Relaxed structures from a DFT study of the aqueous cleavage of the Si-O bond of Si(C3H7)(OH)2-OSiH3 (a cluster model of a low-k film or a silane's monolayer) by HF with H3O⁺; 3 further explicit waters, its parts already together

They can include metastable forms and fragments. Learned potentials proposed many of the starting structures.

The reactants' complex (3 C, 1 F, 22 H, 7 O and 2 Si atoms, charge +1, singlet), relaxed in B3LYP-D4 in a continuum of water:
35
pbc="F F F"
C -1.165 -3.786 -0.342
C -2.198 -2.849 0.288
C -2.242 -1.441 -0.341
Si -0.676 -0.471 -0.271
O 0.035 -0.548 1.231
O -0.975 1.143 -0.48
O 0.398 -0.911 -1.41
Si 1.933 -1.24 -1.905
F -2.132 2.653 1.057
O 1.562 1.398 2.086
O 0.822 2.509 -1.877
O 2.798 2.202 0.02
O -0.046 3.276 2.742
H -1.31 -3.863 -1.432
H -0.133 -3.438 -0.169
H -1.242 -4.8 0.082
H -2 -2.759 1.37
H -3.199 -3.302 0.2
H -3.018 -0.831 0.157
H -2.54 -1.505 -1.403
H 0.156 -1.406 1.67
H -0.333 1.676 -1.034
H 2.372 -0.18 -2.843
H 1.935 -2.551 -2.594
H 2.844 -1.282 -0.736
H 0.988 0.621 1.8
H 0.924 2.154 2.375
H 2.079 1.717 1.245
H -1.68 2.026 0.423
H 0.597 3.439 -2.041
H 1.006 2.131 -2.754
H 2.154 2.297 -0.723
H 3.466 1.568 -0.286
H -0.865 3.122 2.222
H -0.317 3.234 3.673

The products' complex (3 C, 1 F, 22 H, 7 O and 2 Si atoms, charge +1, singlet), relaxed in B3LYP-D4 in a continuum of water:
35
pbc="F F F"
C -0.529 -1.484 -3.221
C -0.78 -2.028 -1.814
C -0.877 -0.91 -0.762
Si -1.114 -1.45 0.977
O 0.182 -2.346 1.449
O -1.334 -0.229 2.042
O 0.448 2.308 -0.213
Si 0.566 2.689 -1.83
F -2.411 -2.416 1.111
O 2.542 -1.312 0.399
O 0.822 0.714 3.459
O 2.138 1.055 1.296
O -1.949 2.179 1.027
H 0.411 -0.909 -3.259
H -0.46 -2.297 -3.962
H -1.343 -0.808 -3.533
H -1.708 -2.625 -1.809
H 0.032 -2.724 -1.54
H 0.043 -0.301 -0.772
H -1.697 -0.214 -1.014
H 0.245 -2.704 2.348
H -1.648 0.652 1.704
H 1.886 2.188 -2.269
H 0.49 4.158 -2.024
H -0.524 2.038 -2.594
H 1.799 -1.824 0.79
H 3.352 -1.708 0.756
H 0.007 0.295 3.093
H 2.327 0.118 0.914
H 1.49 1.534 0.678
H 1.215 0.055 4.053
H -0.444 2.305 0.225
H 1.651 0.92 2.197
H -2.116 2.884 1.674
H -2.712 2.196 0.426

An intermediate (3 C, 1 F, 22 H, 7 O and 2 Si atoms, charge +1, singlet), relaxed in B3LYP-D4 in a continuum of water:
35
pbc="F F F"
C -2.667 -1.635 2.682
C -1.438 -0.888 2.163
C -0.602 -1.721 1.173
Si 0.91 -0.821 0.556
O 1.044 0.852 0.774
O -0.098 -0.339 -1.104
O 1.971 -1.521 -0.5
Si 3.457 -2.226 -0.414
F 1.877 -1.122 1.932
O 1.372 1.06 -2.9
O 0.568 3.554 -2.078
O -0.553 2.7 0.031
O -2.451 1.07 -0.781
H -3.336 -1.918 1.851
H -2.376 -2.563 3.203
H -3.248 -1.019 3.388
H -0.807 -0.582 3.016
H -1.76 0.05 1.68
H -0.258 -2.643 1.674
H -1.236 -2.04 0.33
H 1.552 1.101 1.562
H -0.973 0.108 -1.005
H 4.467 -1.276 0.114
H 3.833 -2.62 -1.792
H 3.425 -3.434 0.446
H -2.97 1.299 -1.57
H 2.321 0.907 -2.758
H 0.421 0.174 -1.778
H 1.212 0.81 -3.825
H -0.04 3.956 -2.719
H 0.879 2.712 -2.491
H -0.135 3.099 -0.833
H -1.373 2.193 -0.253
H -3.091 0.745 -0.127
H 0.102 1.977 0.355

An intermediate (3 C, 1 F, 22 H, 7 O and 2 Si atoms, charge +1, singlet), relaxed in B3LYP-D4 in a continuum of water:
35
pbc="F F F"
C -3.28 0.138 0.246
C -2.545 -1.04 0.889
C -1.742 -1.897 -0.103
Si -0.345 -1.158 -1.101
O -0.392 0.421 -1.668
O 1.175 -1.862 -1.032
O 0.393 -0.27 0.61
Si 1.5 -0.992 1.663
F -0.745 -1.839 -2.592
O 3.011 2.144 -0.476
O -0.618 2.032 1.562
O 0.56 2.613 -0.734
O 3.29 -0.181 -1.781
H -2.577 0.86 -0.198
H -3.89 0.679 0.987
H -3.952 -0.205 -0.558
H -1.889 -0.672 1.693
H -3.284 -1.693 1.386
H -2.436 -2.351 -0.83
H -1.285 -2.747 0.438
H -0.73 0.513 -2.573
H 4.121 -0.643 -1.59
H 2.873 -0.878 1.138
H 1.377 -0.227 2.926
H 1.118 -2.401 1.878
H -0.061 0.543 0.964
H 3.159 1.262 -0.922
H 1.303 -2.608 -1.639
H 3.249 2.01 0.455
H -0.283 2.307 2.43
H -1.584 2.118 1.608
H 1.592 2.447 -0.596
H 0.196 1.756 -1.157
H 2.581 -0.8 -1.494
H 0.137 2.619 0.172
